Relaxed structures: AuSn2 with Ni on 2 of 8 Au sites and Pb on 2 of 16 Sn sites

The cell and atoms relaxed within their starting symmetry. The learned potential PET-MAD chose the sites of any additives.

The crystal (Au6Ni2Pb2Sn14), relaxed in r2SCAN:
{"group": "P-1", "cell": {"a": 6.753, "b": 7.014, "c": 12.173, "alpha": 90.36, "beta": 90.67, "gamma": 90.39}, "sites": [["Au", "2i", 0.0024, 0.8756, 0.1413], ["Au", "2i", 0.4671, 0.3859, 0.1261], ["Au", "2i", 0.4873, 0.1109, 0.6135], ["Ni", "2i", 0.0096, 0.6018, 0.6067], ["Pb", "2i", 0.1521, 0.7656, 0.9301], ["Sn", "2i", 0.1027, 0.5078, 0.201], ["Sn", "2i", 0.1137, 0.9478, 0.6611], ["Sn", "2i", 0.1372, 0.7349, 0.4243], ["Sn", "2i", 0.3359, 0.2523, 0.4163], ["Sn", "2i", 0.3585, 0.4834, 0.6684], ["Sn", "2i", 0.3638, 0.2631, 0.9141], ["Sn", "2i", 0.374, 0.0169, 0.1825]]}
